Relaxed crystal structures

Pb3I4Br2 (R-3m), relaxed in r2SCAN+rVV10:
{"group": "R-3m", "cell": {"a": 4.522, "c": 61.19}, "sites": [["Pb", "3a", 0, 0, 0], ["Pb", "6c", 0, 0, 0.4414], ["I", "6c", 0, 0, 0.1939], ["I", "6c", 0, 0, 0.3022], ["Br", "6c", 0, 0, 0.0822]]}

KPbBr3 (R-3), relaxed in r2SCAN+rVV10:
{"group": "R-3", "cell": {"a": 7.879, "c": 21.143}, "sites": [["K", "6c", 0, 0, 0.3597], ["Pb", "6c", 0, 0, 0.1581], ["Br", "18f", 0.3115, 0.0302, 0.2488]]}

CsPbBr3 (R-3), relaxed in r2SCAN+rVV10:
{"group": "R-3", "cell": {"a": 8.023, "c": 22.645}, "sites": [["Cs", "6c", 0, 0, 0.3725], ["Pb", "6c", 0, 0, 0.1642], ["Br", "18f", 0.3258, 0.0867, 0.249]]}

Pb2BrF3 (P-3m1), relaxed in r2SCAN+rVV10:
{"group": "P-3m1", "cell": {"a": 4.265, "c": 7.189}, "sites": [["Pb", "2d", "1/3", "2/3", 0.3062], ["F", "2d", "1/3", "2/3", 0.6478], ["F", "1b", 0, 0, 0.5], ["Br", "1a", 0, 0, 0]]}

Pb3Br2F4 (I4/mmm), relaxed in r2SCAN:
{"group": "I4/mmm", "cell": {"a": 4.178, "c": 21.405}, "sites": [["Pb", "2a", 0, 0, 0], ["Pb", "4e", 0, 0, 0.362], ["F", "8g", 0, 0.5, 0.0688], ["Br", "4e", 0, 0, 0.1949]]}

Pb3Br2F4 (P-3m1), relaxed in r2SCAN+rVV10:
{"group": "P-3m1", "cell": {"a": 4.212, "c": 13.376}, "sites": [["Pb", "1a", 0, 0, 0], ["Pb", "2d", "1/3", "2/3", 0.2537], ["F", "2d", "1/3", "2/3", 0.0617], ["F", "2c", 0, 0, 0.1903], ["Br", "2d", "2/3", "1/3", 0.3866]]}

Pb3BrF5 (R3m), relaxed in r2SCAN:
{"group": "R3m", "cell": {"a": 4.256, "c": 32.688}, "sites": [["Pb", "3a", 0, 0, 0], ["Pb", "3a", 0, 0, 0.7735], ["Pb", "3a", 0, 0, 0.5269], ["F", "3a", 0, 0, 0.6858], ["F", "3a", 0, 0, 0.0705], ["F", "3a", 0, 0, 0.454], ["F", "3a", 0, 0, 0.1596], ["F", "3a", 0, 0, 0.8516], ["Br", "3a", 0, 0, 0.2719]]}

Pb3BrF5 (Pm), relaxed in r2SCAN:
{"group": "Pm", "cell": {"a": 7.089, "b": 4.03, "c": 7.212, "beta": 124.32}, "sites": [["Pb", "1b", 0, 0.5, 0], ["Pb", "1a", 0.6876, 0, 0.368], ["Pb", "1a", 0.3193, 0, 0.5893], ["Br", "1b", 0.5041, 0.5, -0.0216], ["F", "1a", 0.2256, 0, 0.0936], ["F", "1a", 0.9442, 0, 0.2472], ["F", "1a", 0.7125, 0, 0.7273], ["F", "1b", 0.341, 0.5, 0.4152], ["F", "1b", -0.0868, 0.5, 0.5763]]}

LiPbBr3 (Cmcm), relaxed in r2SCAN:
{"group": "Cmcm", "cell": {"a": 4.156, "b": 13.188, "c": 9.74}, "sites": [["Li", "4a", 0, 0, 0], ["Pb", "4c", 0, 0.7409, 0.25], ["Br", "4c", 0, 0.0743, 0.25], ["Br", "8f", 0, 0.3605, 0.0583]]}

LiPbBr3 (R3c), relaxed in r2SCAN+rVV10:
{"group": "R3c", "cell": {"a": 7.266, "c": 18.834}, "sites": [["Pb", "6a", 0, 0, 0], ["Li", "6a", 0, 0, 0.2985], ["Br", "18b", 0.0059, 0.3983, 0.0576]]}

Pb3Br2F4 (I4/mmm), relaxed in r2SCAN+rVV10:
{"group": "I4/mmm", "cell": {"a": 4.167, "c": 21.069}, "sites": [["Pb", "2a", 0, 0, 0], ["Pb", "4e", 0, 0, 0.3607], ["F", "8g", 0, 0.5, 0.0694], ["Br", "4e", 0, 0, 0.1961]]}
